Relaxed structures: Cmcm BaZnOS(001) on P-3m1 CaMg2As2(0001)

4 cells of BaZnOS(001) on 6 of CaMg2As2(0001), with [100] along [1-100]; the film is strained by +1.3% and −4.5% in the plane and +0.6% along its normal. The learned potential PET-MAD placed the film on the substrate, for up to three pairs of terminations. DFT then relaxed up to 6 Å on each side of the interface, with the rest of the substrate held and the rest of the film rigid, and the same atoms of each slab alone.

The interface (36 As, 24 Ba, 18 Ca, 36 Mg, 24 O, 24 S and 24 Zn atoms), relaxed in r2SCAN+rVV10:
186
Lattice="0 7.5092 0 -13.0063 0 0 0 0 53.76" pbc="T T F"
Mg -10.841 1.256 6.768
Mg -6.506 1.256 6.768
Mg -2.171 1.256 6.768
Mg -8.674 5.011 6.768
Mg -4.338 5.011 6.768
Mg -0.003 5.011 6.768
As -8.673 2.506 7.387
As -4.337 2.506 7.387
As -0.002 2.506 7.387
As -10.84 6.261 7.387
As -6.505 6.261 7.387
As -2.17 6.261 7.387
Ca -13.003 0.004 9.221
Ca -8.667 0.004 9.221
Ca -4.332 0.004 9.221
Ca -10.835 3.759 9.221
Ca -6.5 3.759 9.221
Ca -2.164 3.759 9.221
As -10.838 1.251 10.968
As -6.503 1.251 10.968
As -2.167 1.251 10.968
As -8.671 5.006 10.968
As -4.335 5.006 10.968
As 0 5.006 10.968
Mg -8.671 2.503 11.787
Mg -4.335 2.503 11.787
Mg 0 2.503 11.787
Mg -10.839 6.258 11.787
Mg -6.503 6.258 11.787
Mg -2.168 6.258 11.787
Mg -10.839 1.252 13.689
Mg -6.503 1.252 13.689
Mg -2.168 1.252 13.689
Mg -8.671 5.006 13.689
Mg -4.335 5.006 13.689
Mg 0 5.006 13.689
As -8.671 2.503 14.508
As -4.335 2.503 14.508
As 0 2.503 14.508
As -10.839 6.258 14.508
As -6.503 6.258 14.508
As -2.168 6.258 14.508
Ca -8.671 0 16.288
Ca -4.335 0 16.288
Ca 0 0 16.288
Ca -10.839 3.755 16.288
Ca -6.503 3.755 16.288
Ca -2.168 3.755 16.288
As -10.839 1.252 18.068
As -6.503 1.252 18.068
As -2.168 1.252 18.068
As -8.671 5.006 18.068
As -4.335 5.006 18.068
As 0 5.006 18.068
Mg -8.671 2.503 18.886
Mg -4.335 2.503 18.886
Mg 0 2.503 18.886
Mg -10.839 6.258 18.886
Mg -6.503 6.258 18.886
Mg -2.168 6.258 18.886
Mg -10.839 1.252 20.788
Mg -6.503 1.252 20.788
Mg -2.168 1.252 20.788
Mg -8.671 5.006 20.788
Mg -4.335 5.006 20.788
Mg 0 5.006 20.788
As -12.986 2.495 21.583
As -8.681 2.485 21.635
As -4.359 2.513 21.634
As -10.818 6.272 21.611
As -6.515 6.256 21.626
As -2.171 6.261 21.574
Ca -12.991 0.036 23.345
Ca -2.109 3.792 23.3
Ca -10.808 3.753 23.383
Ca -6.616 3.776 23.372
Ca -4.322 7.449 23.355
Ca -8.676 7.481 23.452
As -12.913 4.986 24.85
As -2.234 1.265 24.978
As -6.565 1.258 25.302
As -8.681 4.984 25.268
As -4.234 5.118 25.343
Mg -4.375 2.558 25.423
As -10.971 1.231 25.748
Mg -0.231 2.646 25.945
Mg -6.518 6.248 25.909
Mg -1.808 6.354 25.877
Mg -10.903 6.157 25.98
Mg -8.71 2.516 26.115
S -0.794 6.665 28.125
Zn -12.048 1 28.184
S -0.769 2.759 28.284
Ba -3.475 0.894 28.561
Ba -3.467 4.639 28.636
Zn -12.732 4.731 28.628
O -4.636 2.775 29.844
O -4.641 6.54 29.836
O -11.432 0.91 29.937
O -11.504 4.727 29.997
Zn -9.892 0.925 31.113
S -8.629 2.821 31.093
Zn -9.933 4.701 31.156
S -8.608 6.557 31.153
Ba -6.123 0.931 31.36
S -2.126 0.923 31.363
Ba -12.509 2.778 31.399
Zn -3.397 2.802 31.391
Ba -6.13 4.68 31.375
S -2.089 4.679 31.385
Ba -12.532 6.612 31.414
Zn -3.402 6.551 31.386
O -11.053 0.935 32.899
O -4.656 2.815 32.878
O -11.05 4.686 32.911
O -4.659 6.556 32.875
Zn -12.383 0.929 34.399
S -7.156 0.932 34.397
Ba -3.205 0.934 34.399
Ba -9.709 2.811 34.399
Zn -5.88 2.807 34.399
S -0.653 2.809 34.397
Zn -12.383 4.684 34.399
S -7.156 4.686 34.397
Ba -3.205 4.688 34.399
Ba -9.709 6.566 34.399
Zn -5.88 6.561 34.399
S -0.653 6.564 34.397
O -11.127 0.937 35.931
O -4.624 2.814 35.931
O -11.127 4.692 35.931
O -4.624 6.569 35.931
Zn -9.866 0.946 37.464
Ba -6.04 0.94 37.464
S -2.089 0.946 37.461
Ba -12.543 2.817 37.464
S -8.592 2.823 37.461
Zn -3.363 2.824 37.464
Zn -9.866 4.701 37.464
Ba -6.04 4.694 37.464
S -2.089 4.7 37.461
Ba -12.543 6.572 37.464
S -8.592 6.578 37.461
Zn -3.363 6.578 37.464
O -11.122 0.933 38.999
O -4.619 2.81 38.999
O -11.122 4.688 38.999
O -4.619 6.565 38.999
Zn -12.383 0.929 40.528
S -7.156 0.932 40.527
Ba -3.205 0.934 40.528
Ba -9.709 2.811 40.528
Zn -5.88 2.807 40.528
S -0.653 2.809 40.527
Zn -12.383 4.684 40.528
S -7.156 4.686 40.527
Ba -3.205 4.688 40.528
Ba -9.709 6.566 40.528
Zn -5.88 6.561 40.528
S -0.653 6.564 40.527
O -4.551 2.807 42.007
O -4.551 6.561 42.007
O -11.17 0.929 42.078
O -11.17 4.683 42.078
Ba -6.029 0.932 43.484
Ba -6.029 4.687 43.484
Zn -9.909 0.932 43.567
Ba -12.636 2.809 43.601
S -8.61 2.809 43.573
Zn -9.909 4.686 43.567
Ba -12.636 6.564 43.601
S -8.61 6.564 43.573
S -2.126 0.932 43.729
S -2.126 4.687 43.729
Zn -3.432 2.809 43.796
Zn -3.432 6.564 43.796
O -5.028 2.81 44.91
O -5.028 6.564 44.91
O -11.067 0.929 45.17
O -11.067 4.683 45.17
Ba -9.814 2.806 46.362
Zn -6.152 2.808 46.379
Ba -9.814 6.561 46.362
Zn -6.152 6.562 46.379
S -7.274 0.932 47.021
S -7.274 4.686 47.021

The strained slab of Cmcm BaZnOS(001) alone (24 Ba, 24 O, 24 S and 24 Zn atoms), relaxed in r2SCAN+rVV10:
96
Lattice="0 7.5092 0 -13.0063 0 0 0 0 33.6" pbc="T T F"
S -0.787 2.817 7.242
S -0.787 6.571 7.242
Zn -12.701 0.94 7.917
Ba -3.341 0.939 7.904
Zn -12.701 4.694 7.917
Ba -3.341 4.694 7.904
O -4.584 2.816 9.099
O -4.584 6.571 9.099
O -11.551 0.94 9.359
O -11.551 4.694 9.359
Zn -9.953 0.94 10.475
S -8.65 2.818 10.498
Zn -9.953 4.695 10.475
S -8.65 6.572 10.498
Ba -6.144 0.94 10.681
S -2.123 0.94 10.685
Zn -3.424 2.817 10.701
Ba -6.144 4.695 10.681
S -2.124 4.694 10.685
Zn -3.424 6.572 10.701
Ba -12.545 2.817 10.787
Ba -12.545 6.572 10.786
O -4.688 2.817 12.184
O -4.688 6.572 12.184
O -11.07 0.941 12.261
O -11.07 4.695 12.261
Zn -12.402 0.938 13.737
S -7.175 0.941 13.736
Ba -3.224 0.943 13.737
Ba -9.727 2.82 13.737
Zn -5.899 2.816 13.737
S -0.672 2.818 13.736
Zn -12.402 4.693 13.737
S -7.175 4.695 13.736
Ba -3.224 4.697 13.737
Ba -9.727 6.575 13.737
Zn -5.899 6.57 13.737
S -0.672 6.573 13.736
O -11.146 0.946 15.27
O -4.643 2.824 15.27
O -11.146 4.701 15.27
O -4.643 6.578 15.27
Ba -6.059 0.949 16.802
Zn -9.885 0.955 16.802
S -2.108 0.955 16.8
Ba -12.562 2.826 16.802
S -8.611 2.832 16.8
Zn -3.382 2.833 16.802
Zn -9.885 4.71 16.802
Ba -6.059 4.704 16.802
S -2.108 4.709 16.8
Ba -12.562 6.581 16.802
S -8.611 6.587 16.8
Zn -3.382 6.587 16.802
O -11.141 0.942 18.337
O -4.638 2.819 18.337
O -11.141 4.697 18.337
O -4.638 6.574 18.337
Zn -12.402 0.938 19.867
S -7.175 0.941 19.866
Ba -3.224 0.943 19.867
Ba -9.727 2.82 19.867
Zn -5.899 2.816 19.867
S -0.672 2.818 19.866
Zn -12.402 4.693 19.867
S -7.175 4.695 19.866
Ba -3.224 4.697 19.867
Ba -9.727 6.575 19.867
Zn -5.899 6.57 19.867
S -0.672 6.573 19.866
O -4.57 2.816 21.345
O -4.57 6.571 21.345
O -11.189 0.938 21.417
O -11.189 4.692 21.417
Ba -6.048 0.941 22.822
Ba -6.048 4.696 22.822
Zn -9.928 0.941 22.906
Ba -12.655 2.818 22.94
S -8.629 2.818 22.912
Zn -9.928 4.696 22.906
Ba -12.655 6.573 22.94
S -8.629 6.573 22.912
S -2.145 0.941 23.068
Zn -3.451 2.818 23.134
S -2.145 4.696 23.068
Zn -3.451 6.573 23.134
O -5.047 2.819 24.248
O -5.047 6.573 24.248
O -11.086 0.938 24.509
O -11.086 4.692 24.509
Ba -9.833 2.815 25.701
Zn -6.171 2.817 25.718
Ba -9.833 6.57 25.701
Zn -6.171 6.571 25.718
S -7.294 0.941 26.359
S -7.294 4.695 26.359
